Relaxed structures from a DFT study of C2H2 adsorbed on bare Co(0001)

They can include metastable forms and reference structures, such as a clean host or a free molecule. Learned potentials proposed many of the starting structures, and made any amorphous part.

A slab (C2Co64H2, net moment 115.1 μB), relaxed in r2SCAN+rVV10 with the first 32 atoms held:
68
Lattice="9.8533 0 0 -4.9267 8.5332 0 0 0 27" pbc="T T F"
Co 0 1.422 5
Co 2.463 1.422 5
Co 4.927 1.422 5
Co 7.39 1.422 5
Co -1.232 3.555 5
Co 1.232 3.555 5
Co 3.695 3.555 5
Co 6.158 3.555 5
Co -2.463 5.689 5
Co 0 5.689 5
Co 2.463 5.689 5
Co 4.927 5.689 5
Co -3.695 7.822 5
Co -1.232 7.822 5
Co 1.232 7.822 5
Co 3.695 7.822 5
Co 1.232 0.711 7.001
Co 3.695 0.711 7.001
Co 6.158 0.711 7.001
Co 8.622 0.711 7.001
Co 0 2.844 7.001
Co 2.463 2.844 7.001
Co 4.927 2.844 7.001
Co 7.39 2.844 7.001
Co -1.232 4.978 7.001
Co 1.232 4.978 7.001
Co 3.695 4.978 7.001
Co 6.158 4.978 7.001
Co -2.463 7.111 7.001
Co 0 7.111 7.001
Co 2.463 7.111 7.001
Co 4.927 7.111 7.001
Co 2.418 5.714 9.049
Co -0.041 1.438 9.1
Co 2.419 1.442 9.055
Co 7.35 1.444 9.054
Co 4.884 1.456 9.052
Co -1.269 3.568 9.064
Co 1.185 3.567 9.063
Co 3.651 3.587 9.06
Co 6.117 3.586 9.059
Co -2.504 5.713 9.051
Co -0.043 5.707 9.056
Co 4.885 5.727 9.074
Co -3.739 7.847 9.087
Co -1.274 7.847 9.054
Co 1.187 7.848 9.053
Co 3.656 7.849 9.084
Co 3.67 0.73 10.972
Co 6.112 0.73 10.971
Co -0.04 2.87 11.042
Co 2.446 2.87 10.973
Co 4.89 2.868 10.984
Co 7.335 2.873 10.973
Co -1.269 4.991 10.972
Co 1.197 4.987 10.972
Co 3.663 5.015 10.98
Co 6.118 5.013 10.979
Co -2.474 7.115 10.979
Co -0.036 7.123 10.979
Co 2.402 7.117 10.977
Co 1.284 0.729 11.078
Co 8.499 0.731 11.073
Co 4.893 7.165 11.073
C 9.8 0.056 12.48
C -0.025 1.443 12.454
H -0.022 2.051 13.361
H 4.863 8.016 13.409

A slab (C2Co64H2, net moment 115.1 μB), relaxed in r2SCAN+rVV10 with the first 32 atoms held:
68
Lattice="9.8533 0 0 -4.9267 8.5332 0 0 0 27" pbc="T T F"
Co 0 1.422 5
Co 2.463 1.422 5
Co 4.927 1.422 5
Co 7.39 1.422 5
Co -1.232 3.555 5
Co 1.232 3.555 5
Co 3.695 3.555 5
Co 6.158 3.555 5
Co -2.463 5.689 5
Co 0 5.689 5
Co 2.463 5.689 5
Co 4.927 5.689 5
Co -3.695 7.822 5
Co -1.232 7.822 5
Co 1.232 7.822 5
Co 3.695 7.822 5
Co 1.232 0.711 7.001
Co 3.695 0.711 7.001
Co 6.158 0.711 7.001
Co 8.622 0.711 7.001
Co 0 2.844 7.001
Co 2.463 2.844 7.001
Co 4.927 2.844 7.001
Co 7.39 2.844 7.001
Co -1.232 4.978 7.001
Co 1.232 4.978 7.001
Co 3.695 4.978 7.001
Co 6.158 4.978 7.001
Co -2.463 7.111 7.001
Co 0 7.111 7.001
Co 2.463 7.111 7.001
Co 4.927 7.111 7.001
Co 3.65 3.582 9.049
Co -0.038 1.444 9.054
Co 2.421 1.442 9.084
Co 4.873 1.438 9.074
Co 7.343 1.442 9.059
Co -1.282 3.575 9.052
Co 1.188 3.58 9.053
Co 6.109 3.577 9.061
Co -2.502 5.716 9.054
Co -0.042 5.712 9.054
Co 2.426 5.716 9.056
Co 4.893 5.723 9.063
Co -3.729 7.849 9.1
Co -1.275 7.846 9.088
Co 1.191 7.845 9.051
Co 3.665 7.847 9.064
Co 6.107 0.727 10.98
Co 8.569 0.744 10.973
Co -0.039 2.874 10.971
Co 2.428 2.893 10.977
Co 4.879 2.853 10.981
Co 7.352 2.864 10.984
Co -1.26 4.988 10.972
Co 1.203 5.002 10.979
Co 3.669 5.002 10.972
Co 6.128 4.979 10.973
Co -0.008 7.117 10.98
Co 2.434 7.136 10.972
Co 4.884 7.131 11.042
Co 3.631 0.711 11.074
Co 1.153 0.806 11.074
Co -2.453 7.055 11.078
C 2.387 0.013 12.481
C -3.728 7.831 12.454
H 2.878 0.306 13.411
H -4.254 7.522 13.359

A slab (C2Co64H2, net moment 102.9 μB), relaxed in rev-vdW-DF2 with the first 32 atoms held:
68
Lattice="9.8918 0 0 -4.9459 8.5665 0 0 0 27.1053" pbc="T T F"
Co 0 1.428 5.019
Co 2.473 1.428 5.019
Co 4.946 1.428 5.019
Co 7.419 1.428 5.019
Co -1.237 3.569 5.019
Co 1.237 3.569 5.019
Co 3.709 3.569 5.019
Co 6.182 3.569 5.019
Co -2.473 5.711 5.019
Co 0 5.711 5.019
Co 2.473 5.711 5.019
Co 4.946 5.711 5.019
Co -3.709 7.853 5.019
Co -1.237 7.853 5.019
Co 1.237 7.853 5.019
Co 3.709 7.853 5.019
Co 1.237 0.714 7.028
Co 3.709 0.714 7.028
Co 6.182 0.714 7.028
Co 8.656 0.714 7.028
Co 0 2.855 7.028
Co 2.473 2.855 7.028
Co 4.946 2.855 7.028
Co 7.419 2.855 7.028
Co -1.237 4.997 7.028
Co 1.237 4.997 7.028
Co 3.709 4.997 7.028
Co 6.182 4.997 7.028
Co -2.473 7.139 7.028
Co 0 7.139 7.028
Co 2.473 7.139 7.028
Co 4.946 7.139 7.028
Co 0.001 1.423 9.058
Co 2.476 1.422 9.083
Co 4.944 1.42 9.067
Co 7.419 1.423 9.068
Co -1.233 3.564 9.063
Co 1.241 3.567 9.06
Co 3.715 3.569 9.059
Co 6.184 3.563 9.067
Co -2.47 5.704 9.057
Co 0.006 5.705 9.06
Co 2.482 5.709 9.062
Co 4.957 5.714 9.071
Co -1.233 7.849 9.084
Co 1.245 7.847 9.06
Co -3.7 7.852 9.084
Co 3.722 7.852 9.071
Co 6.171 0.704 11.005
Co 8.636 0.725 11.002
Co 4.935 2.845 11.004
Co 0.002 2.863 11.002
Co 2.477 2.882 11.003
Co 7.419 2.852 11.009
Co -1.225 4.99 11.002
Co 1.247 4.999 11.002
Co 3.722 5.003 11
Co 6.186 4.97 11.001
Co 0.027 7.123 11.004
Co 2.487 7.139 11.001
Co 3.693 0.701 11.07
Co 1.206 0.79 11.081
Co -2.423 7.066 11.079
Co 4.951 7.138 11.056
C -3.702 7.851 12.437
C -2.492 8.552 12.461
H 2.95 0.275 13.399
H -4.227 7.545 13.355

A slab (C2Co64H2, net moment 105.2 μB), relaxed in vdW-DF2 with the first 32 atoms held:
68
Lattice="10.2031 0 0 -5.1016 8.8362 0 0 0 27.9585" pbc="T T F"
Co 0 1.472 5.178
Co 2.55 1.472 5.178
Co 5.102 1.472 5.178
Co 7.652 1.472 5.178
Co -1.276 3.681 5.178
Co 1.276 3.681 5.178
Co 3.826 3.681 5.178
Co 6.377 3.681 5.178
Co -2.55 5.891 5.178
Co 0 5.891 5.178
Co 2.55 5.891 5.178
Co 5.102 5.891 5.178
Co -3.826 8.1 5.178
Co -1.276 8.1 5.178
Co 1.276 8.1 5.178
Co 3.826 8.1 5.178
Co 1.276 0.736 7.249
Co 3.826 0.736 7.249
Co 6.377 0.736 7.249
Co 8.928 0.736 7.249
Co 0 2.945 7.249
Co 2.55 2.945 7.249
Co 5.102 2.945 7.249
Co 7.652 2.945 7.249
Co -1.276 5.155 7.249
Co 1.276 5.155 7.249
Co 3.826 5.155 7.249
Co 6.377 5.155 7.249
Co -2.55 7.363 7.249
Co 0 7.363 7.249
Co 2.55 7.363 7.249
Co 5.102 7.363 7.249
Co 0.01 1.465 9.348
Co -1.265 3.672 9.348
Co 1.288 3.677 9.346
Co 3.843 3.682 9.345
Co -2.539 5.883 9.345
Co 0.015 5.882 9.346
Co 1.296 8.093 9.345
Co 2.561 1.464 9.381
Co 5.102 1.458 9.362
Co 7.657 1.466 9.356
Co 6.385 3.67 9.354
Co 2.571 5.888 9.351
Co 5.125 5.899 9.363
Co -3.802 8.101 9.38
Co -1.265 8.091 9.382
Co 3.854 8.097 9.363
Co 8.906 0.75 11.342
Co 5.095 2.924 11.348
Co 0.01 2.956 11.344
Co 2.569 2.985 11.341
Co -1.25 5.14 11.343
Co 6.388 5.111 11.339
Co 1.298 5.155 11.347
Co 3.855 5.164 11.344
Co 0.053 7.339 11.342
Co 2.584 7.364 11.345
Co 3.801 0.709 11.434
Co 6.366 0.722 11.351
Co 1.233 0.851 11.45
Co 7.662 2.939 11.354
Co -2.467 7.249 11.448
Co 5.133 7.371 11.412
C -3.785 8.107 12.832
C -2.585 8.805 12.853
H -4.297 7.809 13.749
H 3.008 0.252 13.786

A slab (C2Co64H2, net moment 108 μB), relaxed in RPBE with the first 32 atoms held:
68
Lattice="10.0524 0 0 -5.0262 8.7056 0 0 0 27.5454" pbc="T T F"
Co 0 1.451 5.101
Co 2.513 1.451 5.101
Co 5.027 1.451 5.101
Co 7.539 1.451 5.101
Co -1.257 3.627 5.101
Co 1.257 3.627 5.101
Co 3.77 3.627 5.101
Co 6.282 3.627 5.101
Co -2.513 5.804 5.101
Co 0 5.804 5.101
Co 2.513 5.804 5.101
Co 5.026 5.804 5.101
Co -3.77 7.98 5.101
Co -1.257 7.98 5.101
Co 1.257 7.98 5.101
Co 3.77 7.98 5.101
Co 1.257 0.725 7.142
Co 3.77 0.725 7.142
Co 6.282 0.725 7.142
Co 8.796 0.725 7.142
Co 0 2.901 7.142
Co 2.513 2.901 7.142
Co 5.027 2.901 7.142
Co 7.539 2.901 7.142
Co -1.257 5.079 7.142
Co 1.257 5.079 7.142
Co 3.77 5.079 7.142
Co 6.282 5.079 7.142
Co -2.513 7.255 7.142
Co 0 7.255 7.142
Co 2.513 7.255 7.142
Co 5.027 7.255 7.142
Co 2.512 1.449 9.242
Co 5.017 1.445 9.229
Co -0.002 1.45 9.216
Co 7.534 1.45 9.222
Co -1.26 3.625 9.216
Co 1.255 3.629 9.214
Co 3.77 3.632 9.212
Co 6.278 3.625 9.221
Co -2.514 5.804 9.215
Co 0.001 5.802 9.215
Co 2.518 5.808 9.218
Co 5.034 5.814 9.226
Co -3.764 7.985 9.248
Co -1.258 7.98 9.243
Co 1.261 7.98 9.214
Co 3.779 7.984 9.227
Co 6.269 0.718 11.183
Co 8.775 0.74 11.18
Co 0 2.912 11.179
Co 2.515 2.932 11.179
Co 5.013 2.891 11.181
Co 7.537 2.901 11.186
Co -1.245 5.071 11.179
Co 1.266 5.082 11.18
Co 3.782 5.087 11.176
Co 6.287 5.054 11.178
Co 0.028 7.238 11.181
Co 2.526 7.257 11.177
Co 5.036 7.262 11.242
Co 3.742 0.706 11.262
Co 1.22 0.804 11.276
Co -2.463 7.18 11.276
C -3.757 7.979 12.648
C -2.547 8.691 12.67
H 2.971 0.273 13.609
H -4.273 7.678 13.57

The free adsorbate (C2H2), relaxed in rev-vdW-DF2:
4
C2H2
C -0.54 -0.208 -0.167
C 0.54 0.208 0.166
H -1.5 -0.577 -0.462
H 1.5 0.577 0.462

The free adsorbate (C2H2), relaxed in vdW-DF2:
4
C2H2
C -0.539 -0.207 -0.166
C 0.539 0.207 0.166
H -1.49 -0.573 -0.459
H 1.49 0.573 0.459

The free adsorbate (C2H2), relaxed in RPBE:
4
C2H2
C -0.543 -0.209 -0.167
C 0.543 0.209 0.167
H -1.503 -0.578 -0.463
H 1.503 0.578 0.463
